Relaxed surfaces of Ca2Zn16Al (R3m)

Miller indices refer to the conventional cell with roughly a = 9.0 Å, c = 13.1 Å. A slab's termination, or an adsorbate's site, needn't be the most stable one. Unless it was free, the lattice is the bulk crystal's, which may come from another functional.

A (10-11) slab with C added as an adsorbate (2 Al, 1 C, 4 Ca and 32 Zn atoms), relaxed in RPBE with the first 26 atoms held:
39
Lattice="6.9543 0 0 -0.8477 6.9024 0 0 0 27.7073" pbc="T T F"
Zn 0.909 5.348 6.542
Zn -0.175 3.179 7.219
Zn 2.93 6.689 7.219
Ca 3.263 3.265 7.412
Zn 1.166 0.785 7.494
Zn 5.47 5.649 7.494
Zn 5.546 1.246 8.515
Zn 1.301 5.001 9.213
Zn 3.05 0.952 9.681
Zn 0.818 2.365 9.676
Zn 5.533 3.759 9.681
Zn 3.859 5.802 9.676
Al -0.447 6.548 10.345
Zn 2.984 3.512 10.79
Zn 0.391 3.982 11.716
Zn 2.202 6.029 11.716
Ca 5.268 1.492 12.001
Zn 1.76 1.587 12.086
Zn 4.746 4.962 12.086
Zn -0.029 6.179 13.122
Zn 2.984 0.508 14.141
Zn 5.966 3.878 14.141
Ca 2.462 3.975 14.227
Zn 0.391 1.479 14.507
Zn 4.686 6.334 14.507
Zn 4.746 1.953 15.441
Zn 0.425 5.776 15.812
Zn 0.032 3.223 16.525
Zn 2.911 6.478 16.525
Zn 2.261 1.793 16.615
Zn 4.603 4.44 16.615
Al 6.492 0.409 17.01
Zn 2.118 4.278 18.215
Zn -0.494 4.841 18.661
Zn 1.242 6.803 18.661
Ca 4.558 2.12 18.861
C 6.511 0.392 19.028
Zn 0.753 2.125 19.089
Zn 4.089 5.895 19.089

A (10-11) slab with C added as an adsorbate (2 Al, 1 C, 4 Ca and 32 Zn atoms), relaxed in RPBE with the first 26 atoms held:
39
Lattice="6.9543 0 0 -0.8477 6.9024 0 0 0 27.7073" pbc="T T F"
Zn 0.909 5.348 6.542
Zn -0.175 3.179 7.219
Zn 2.93 6.689 7.219
Ca 3.263 3.265 7.412
Zn 1.166 0.785 7.494
Zn 5.47 5.649 7.494
Zn 5.546 1.246 8.515
Zn 1.301 5.001 9.213
Zn 3.05 0.952 9.681
Zn 0.818 2.365 9.676
Zn 5.533 3.759 9.681
Zn 3.859 5.802 9.676
Al -0.447 6.548 10.345
Zn 2.984 3.512 10.79
Zn 0.391 3.982 11.716
Zn 2.202 6.029 11.716
Ca 5.268 1.492 12.001
Zn 1.76 1.587 12.086
Zn 4.746 4.962 12.086
Zn -0.029 6.179 13.122
Zn 2.984 0.508 14.141
Zn 5.966 3.878 14.141
Ca 2.462 3.975 14.227
Zn 0.391 1.479 14.507
Zn 4.686 6.334 14.507
Zn 4.746 1.953 15.441
Zn 0.286 5.889 15.92
Zn 3.006 6.586 16.431
Zn 4.722 4.478 16.485
Zn -0.03 3.04 16.555
Zn 2.273 1.8 16.66
Zn 2.214 4.39 17.439
Al 0.243 0.641 18.14
Zn -0.408 4.883 18.51
Ca 4.365 2.29 18.847
Zn 4.305 5.971 18.761
C 2.003 1.431 18.86
Zn 1.827 6.461 19.017
Zn 0.912 3 19.374

A (10-11) slab with C added as an adsorbate (2 Al, 1 C, 4 Ca and 32 Zn atoms), relaxed in RPBE with the first 26 atoms held:
39
Lattice="6.9543 0 0 -0.8477 6.9024 0 0 0 27.7073" pbc="T T F"
Zn 0.909 5.348 6.542
Zn -0.175 3.179 7.219
Zn 2.93 6.689 7.219
Ca 3.263 3.265 7.412
Zn 1.166 0.785 7.494
Zn 5.47 5.649 7.494
Zn 5.546 1.246 8.515
Zn 1.301 5.001 9.213
Zn 3.05 0.952 9.681
Zn 0.818 2.365 9.676
Zn 5.533 3.759 9.681
Zn 3.859 5.802 9.676
Al -0.447 6.548 10.345
Zn 2.984 3.512 10.79
Zn 0.391 3.982 11.716
Zn 2.202 6.029 11.716
Ca 5.268 1.492 12.001
Zn 1.76 1.587 12.086
Zn 4.746 4.962 12.086
Zn -0.029 6.179 13.122
Zn 2.984 0.508 14.141
Zn 5.966 3.878 14.141
Ca 2.462 3.975 14.227
Zn 0.391 1.479 14.507
Zn 4.686 6.334 14.507
Zn 4.746 1.953 15.441
Zn 0.344 6.008 15.854
Zn 2.272 1.652 16.446
Zn 0.421 3.463 16.379
Zn 4.708 4.281 16.652
Zn 2.954 6.33 16.693
Al 6.321 0.79 17.298
C 5.982 2.776 17.793
Zn 0.729 6.768 18.543
Zn 0.992 2.342 18.881
Zn -0.509 4.51 18.916
Ca 4.059 2.102 19.042
Zn 4.31 5.902 18.954
Zn 2.123 4.652 19.131

A (10-11) slab (2 Al, 4 Ca and 32 Zn atoms), relaxed in RPBE with the first 26 atoms held:
38
Lattice="6.9543 0 0 -0.8477 6.9024 0 0 0 27.7073" pbc="T T F"
Zn 0.909 5.348 6.542
Zn -0.175 3.179 7.219
Zn 2.93 6.689 7.219
Ca 3.263 3.265 7.412
Zn 1.166 0.785 7.494
Zn 5.47 5.649 7.494
Zn 5.546 1.246 8.515
Zn 1.301 5.001 9.213
Zn 3.05 0.952 9.681
Zn 0.818 2.365 9.676
Zn 5.533 3.759 9.681
Zn 3.859 5.802 9.676
Al -0.447 6.548 10.345
Zn 2.984 3.512 10.79
Zn 0.391 3.982 11.716
Zn 2.202 6.029 11.716
Ca 5.268 1.492 12.001
Zn 1.76 1.587 12.086
Zn 4.746 4.962 12.086
Zn -0.029 6.179 13.122
Zn 2.984 0.508 14.141
Zn 5.966 3.878 14.141
Ca 2.462 3.975 14.227
Zn 0.391 1.479 14.507
Zn 4.686 6.334 14.507
Zn 4.746 1.953 15.441
Zn 0.397 5.801 15.927
Zn 2.247 1.748 16.514
Zn -0.035 3.112 16.546
Zn 4.646 4.46 16.514
Zn 3.014 6.558 16.546
Al 6.526 0.379 17.38
Zn 2.106 4.289 17.733
Zn -0.461 4.767 18.674
Zn 1.319 6.779 18.674
Ca 4.403 2.257 18.799
Zn 0.924 2.215 18.907
Zn 4.021 5.716 18.907

A (0001) slab (2 Al, 4 Ca and 32 Zn atoms), relaxed in RPBE with the first 19 atoms held:
38
Lattice="9.216 0 0 -4.608 7.9813 0 0 0 22.6776" pbc="T T F"
Zn 0 2.722 9.632
Zn -2.25 6.62 9.632
Zn 2.25 6.62 9.632
Zn 2.294 1.325 9.805
Zn 6.922 1.325 9.805
Zn 4.608 5.332 9.805
Zn -2.253 4.02 9.986
Zn 2.253 4.02 9.986
Zn 0 7.923 9.986
Zn 0 0 10.69
Zn 2.734 0 12.043
Zn 6.482 0 12.043
Zn -1.367 2.368 12.043
Zn 1.367 2.368 12.043
Ca 0 5.321 11.988
Zn -3.241 5.613 12.043
Zn 3.241 5.613 12.043
Ca 4.608 2.66 12.107
Al 0 0 13.344
Zn 3.297 0.347 7.444
Zn 5.919 0.347 7.444
Zn 1.949 2.682 7.444
Zn 7.267 2.682 7.444
Zn 3.26 4.952 7.444
Zn 5.956 4.952 7.444
Ca 0 0 7.545
Ca 0 5.321 7.677
Al 4.608 2.66 8.656
Zn -2.295 3.996 14.297
Zn 2.295 3.996 14.297
Zn 0 7.971 14.297
Zn 2.34 1.351 14.416
Zn 6.876 1.351 14.416
Zn 4.608 5.279 14.416
Zn 0 2.657 14.46
Zn -2.307 6.653 14.46
Zn 2.307 6.653 14.46
Zn 0 5.321 15.033

A (0001) slab (2 Al, 4 Ca and 32 Zn atoms), relaxed in RPBE with the first 19 atoms held:
38
Lattice="9.216 0 0 -4.608 7.9813 0 0 0 22.6776" pbc="T T F"
Zn 3.297 0.347 6.194
Zn 5.919 0.347 6.194
Zn 1.949 2.682 6.194
Zn 7.267 2.682 6.194
Zn 3.26 4.952 6.194
Zn 5.956 4.952 6.194
Ca 0 0 6.295
Ca 0 5.321 6.427
Al 4.608 2.66 7.406
Zn 0 2.722 8.382
Zn -2.25 6.62 8.382
Zn 2.25 6.62 8.382
Zn 2.294 1.325 8.555
Zn 6.922 1.325 8.555
Zn 4.608 5.332 8.555
Zn -2.253 4.02 8.736
Zn 2.253 4.02 8.736
Zn 0 7.923 8.736
Zn 0 0 9.44
Ca 0 5.321 10.573
Zn -1.345 2.37 10.832
Zn 1.345 2.37 10.832
Zn -3.228 5.631 10.832
Zn 3.228 5.631 10.832
Zn -1.883 7.961 10.832
Zn 1.883 7.961 10.832
Ca 4.608 2.66 10.992
Al 0 0 12.432
Zn -2.28 4.005 13.051
Zn 2.28 4.005 13.051
Zn 0 7.953 13.051
Zn 2.361 1.363 13.191
Zn 6.855 1.363 13.191
Zn 4.608 5.255 13.191
Zn 0 2.67 13.277
Zn -2.296 6.646 13.277
Zn 2.296 6.646 13.277
Zn 0 5.321 13.743

A (0001) slab (2 Al, 4 Ca and 32 Zn atoms), relaxed in RPBE with the first 19 atoms held:
38
Lattice="9.216 0 0 -4.608 7.9813 0 0 0 22.6776" pbc="T T F"
Zn 0 5.321 6.395
Zn 2.34 1.351 7.012
Zn 6.876 1.351 7.012
Zn 0 2.657 6.967
Zn 4.608 5.279 7.012
Zn -2.307 6.653 6.967
Zn 2.307 6.653 6.967
Zn -2.295 3.996 7.131
Zn 2.295 3.996 7.131
Zn 0 7.971 7.131
Al 0 0 8.083
Ca 4.608 2.66 9.321
Zn 2.734 0 9.385
Zn 6.482 0 9.385
Zn -1.367 2.368 9.385
Zn 1.367 2.368 9.385
Ca 0 5.321 9.44
Zn -3.241 5.613 9.385
Zn 3.241 5.613 9.385
Zn 0 0 10.796
Zn -2.241 4.027 11.414
Zn 2.241 4.027 11.414
Zn 0 7.908 11.414
Zn 2.326 1.343 11.669
Zn 6.89 1.343 11.669
Zn 4.608 5.295 11.669
Zn 0 2.692 11.966
Zn -2.276 6.635 11.966
Zn 2.276 6.635 11.966
Al 4.608 2.66 12.811
Ca 0 5.321 13.825
Ca 0 0 13.957
Zn 3.307 0.354 14.036
Zn 5.909 0.354 14.036
Zn 1.96 2.687 14.036
Zn 7.256 2.687 14.036
Zn 3.261 4.94 14.036
Zn 5.955 4.94 14.036

A (0001) slab with C added as an adsorbate (2 Al, 1 C, 4 Ca and 32 Zn atoms), relaxed in RPBE with the first 19 atoms held:
39
Lattice="9.216 0 0 -4.608 7.9813 0 0 0 22.6776" pbc="T T F"
Zn 0 5.321 6.395
Zn 2.34 1.351 7.012
Zn 6.876 1.351 7.012
Zn 0 2.657 6.967
Zn 4.608 5.279 7.012
Zn -2.307 6.653 6.967
Zn 2.307 6.653 6.967
Zn -2.295 3.996 7.131
Zn 2.295 3.996 7.131
Zn 0 7.971 7.131
Al 0 0 8.083
Ca 4.608 2.66 9.321
Zn 2.734 0 9.385
Zn 6.482 0 9.385
Zn -1.367 2.368 9.385
Zn 1.367 2.368 9.385
Ca 0 5.321 9.44
Zn -3.241 5.613 9.385
Zn 3.241 5.613 9.385
Zn 4.608 7.963 10.804
Zn -2.259 4.032 11.415
Zn 2.259 4.032 11.415
Zn 0 7.915 11.358
Zn 4.608 5.283 11.627
Zn 2.373 1.336 11.678
Zn 6.843 1.336 11.678
Zn 0 2.651 11.895
Zn -2.293 6.639 12.002
Zn 2.293 6.639 12.002
Al 4.608 2.657 12.951
Ca 0 5.192 13.858
Ca 0 0.114 13.995
Zn 3.335 0.26 14.01
Zn 5.881 0.26 14.01
C 0 2.639 14.016
Zn 3.294 4.977 13.995
Zn 5.922 4.977 13.995
Zn 1.998 2.681 14.11
Zn 7.218 2.681 14.11

A (0001) slab with C added as an adsorbate (2 Al, 1 C, 4 Ca and 32 Zn atoms), relaxed in RPBE with the first 19 atoms held:
39
Lattice="9.216 0 0 -4.608 7.9813 0 0 0 22.6776" pbc="T T F"
Zn 0 5.321 6.395
Zn 2.34 1.351 7.012
Zn 6.876 1.351 7.012
Zn 0 2.657 6.967
Zn 4.608 5.279 7.012
Zn -2.307 6.653 6.967
Zn 2.307 6.653 6.967
Zn -2.295 3.996 7.131
Zn 2.295 3.996 7.131
Zn 0 7.971 7.131
Al 0 0 8.083
Ca 4.608 2.66 9.321
Zn 2.734 0 9.385
Zn 6.482 0 9.385
Zn -1.367 2.368 9.385
Zn 1.367 2.368 9.385
Ca 0 5.321 9.44
Zn -3.241 5.613 9.385
Zn 3.241 5.613 9.385
Zn 4.608 7.937 10.912
Zn 4.609 0.039 11.394
Zn -2.184 4.032 11.421
Zn 2.184 4.032 11.422
Zn 4.609 5.242 11.684
Zn 2.324 1.383 11.77
Zn 6.891 1.381 11.77
Zn -2.218 6.647 11.841
Zn 2.219 6.645 11.84
Zn -0.001 2.621 11.865
Al 4.607 2.686 12.704
C 4.61 4.508 13.667
Ca -0.001 5.268 13.788
Zn 3.302 0.31 14.076
Zn 5.916 0.308 14.079
Ca 4.612 7.022 14.119
Zn 1.287 2.086 14.32
Zn 7.935 2.082 14.32
Zn 2.805 4.097 14.432
Zn 6.412 4.089 14.432

A (10-11) slab with N added as an adsorbate (2 Al, 4 Ca, 1 N and 32 Zn atoms), relaxed in RPBE with the first 26 atoms held:
39
Lattice="6.9543 0 0 -0.8477 6.9024 0 0 0 27.7073" pbc="T T F"
Zn 0.909 5.348 6.542
Zn -0.175 3.179 7.219
Zn 2.93 6.689 7.219
Ca 3.263 3.265 7.412
Zn 1.166 0.785 7.494
Zn 5.47 5.649 7.494
Zn 5.546 1.246 8.515
Zn 1.301 5.001 9.213
Zn 3.05 0.952 9.681
Zn 0.818 2.365 9.676
Zn 5.533 3.759 9.681
Zn 3.859 5.802 9.676
Al -0.447 6.548 10.345
Zn 2.984 3.512 10.79
Zn 0.391 3.982 11.716
Zn 2.202 6.029 11.716
Ca 5.268 1.492 12.001
Zn 1.76 1.587 12.086
Zn 4.746 4.962 12.086
Zn -0.029 6.179 13.122
Zn 2.984 0.508 14.141
Zn 5.966 3.878 14.141
Ca 2.462 3.975 14.227
Zn 0.391 1.479 14.507
Zn 4.686 6.334 14.507
Zn 4.746 1.953 15.441
Zn 0.347 5.787 15.897
Zn 2.966 6.48 16.467
Zn 2.151 1.595 16.64
Zn 0.031 3.18 16.553
Zn 4.819 4.602 16.702
Al 6.367 0.493 17.125
Zn 2.259 4.202 17.542
Zn 1.349 6.492 18.615
N 6.059 0.7 18.972
Ca 4.471 2.276 18.979
Zn 0.874 1.7 19.332
Zn 5.506 5.717 19.418
Zn 0.467 4.155 19.472

A (10-11) slab with N added as an adsorbate (2 Al, 4 Ca, 1 N and 32 Zn atoms), relaxed in RPBE with the first 26 atoms held:
39
Lattice="6.9543 0 0 -0.8477 6.9024 0 0 0 27.7073" pbc="T T F"
Zn 0.909 5.348 6.542
Zn -0.175 3.179 7.219
Zn 2.93 6.689 7.219
Ca 3.263 3.265 7.412
Zn 1.166 0.785 7.494
Zn 5.47 5.649 7.494
Zn 5.546 1.246 8.515
Zn 1.301 5.001 9.213
Zn 3.05 0.952 9.681
Zn 0.818 2.365 9.676
Zn 5.533 3.759 9.681
Zn 3.859 5.802 9.676
Al -0.447 6.548 10.345
Zn 2.984 3.512 10.79
Zn 0.391 3.982 11.716
Zn 2.202 6.029 11.716
Ca 5.268 1.492 12.001
Zn 1.76 1.587 12.086
Zn 4.746 4.962 12.086
Zn -0.029 6.179 13.122
Zn 2.984 0.508 14.141
Zn 5.966 3.878 14.141
Ca 2.462 3.975 14.227
Zn 0.391 1.479 14.507
Zn 4.686 6.334 14.507
Zn 4.746 1.953 15.441
Zn 0.371 5.857 15.884
Zn 0.005 3.145 16.52
Zn 4.681 4.448 16.495
Zn 3.033 6.575 16.456
Zn 2.255 1.776 16.776
Al 6.46 0.441 17.24
Zn 2.096 4.437 17.579
Zn -0.44 4.849 18.683
Zn 4.112 5.743 18.823
N 2.367 1.644 18.914
Zn 1.477 6.608 18.895
Ca 4.464 2.346 18.952
Zn 0.632 2.46 19.08

A (0001) slab with N added as an adsorbate (2 Al, 4 Ca, 1 N and 32 Zn atoms), relaxed in RPBE with the first 19 atoms held:
39
Lattice="9.216 0 0 -4.608 7.9813 0 0 0 22.6776" pbc="T T F"
Zn 0 5.321 6.395
Zn 2.34 1.351 7.012
Zn 6.876 1.351 7.012
Zn 0 2.657 6.967
Zn 4.608 5.279 7.012
Zn -2.307 6.653 6.967
Zn 2.307 6.653 6.967
Zn -2.295 3.996 7.131
Zn 2.295 3.996 7.131
Zn 0 7.971 7.131
Al 0 0 8.083
Ca 4.608 2.66 9.321
Zn 2.734 0 9.385
Zn 6.482 0 9.385
Zn -1.367 2.368 9.385
Zn 1.367 2.368 9.385
Ca 0 5.321 9.44
Zn -3.241 5.613 9.385
Zn 3.241 5.613 9.385
Zn 4.608 7.952 10.804
Zn -2.274 4.036 11.402
Zn 2.274 4.036 11.402
Zn 0 7.9 11.386
Zn 2.381 1.334 11.658
Zn 6.835 1.334 11.658
Zn 4.608 5.33 11.659
Zn 0 2.653 11.827
Zn -2.269 6.633 12.01
Zn 2.269 6.633 12.01
Al 4.608 2.666 12.912
Ca 0 5.09 13.83
N 0 2.659 13.935
Ca 0 0.257 13.956
Zn 3.331 0.276 14.001
Zn 5.885 0.276 14.001
Zn 2.027 2.7 14.045
Zn 7.189 2.7 14.045
Zn 3.279 4.998 13.997
Zn 5.937 4.998 13.997

A (0001) slab with N added as an adsorbate (2 Al, 4 Ca, 1 N and 32 Zn atoms), relaxed in RPBE with the first 19 atoms held:
39
Lattice="9.216 0 0 -4.608 7.9813 0 0 0 22.6776" pbc="T T F"
Zn 0 5.321 6.395
Zn 2.34 1.351 7.012
Zn 6.876 1.351 7.012
Zn 0 2.657 6.967
Zn 4.608 5.279 7.012
Zn -2.307 6.653 6.967
Zn 2.307 6.653 6.967
Zn -2.295 3.996 7.131
Zn 2.295 3.996 7.131
Zn 0 7.971 7.131
Al 0 0 8.083
Ca 4.608 2.66 9.321
Zn 2.734 0 9.385
Zn 6.482 0 9.385
Zn -1.367 2.368 9.385
Zn 1.367 2.368 9.385
Ca 0 5.321 9.44
Zn -3.241 5.613 9.385
Zn 3.241 5.613 9.385
Zn 0.044 0.025 10.82
Zn -2.299 3.994 11.449
Zn 4.627 0.027 11.485
Zn 2.337 3.994 11.485
Zn -0.002 2.77 11.702
Zn -2.21 6.595 11.702
Zn 6.999 1.301 11.837
Zn 4.626 5.411 11.837
Zn 2.264 6.628 11.778
Zn 2.28 1.316 12.027
Al 4.678 2.701 12.537
Ca -0.22 5.194 13.737
Ca 0.126 0.073 14.037
N 2.049 1.183 14.155
Zn 2.944 5.459 14.181
Zn 1.591 7.801 14.181
Zn 3.771 0.343 14.305
Zn 6.799 2.431 14.309
Zn 2.183 3.094 14.305
Zn 5.505 4.672 14.309
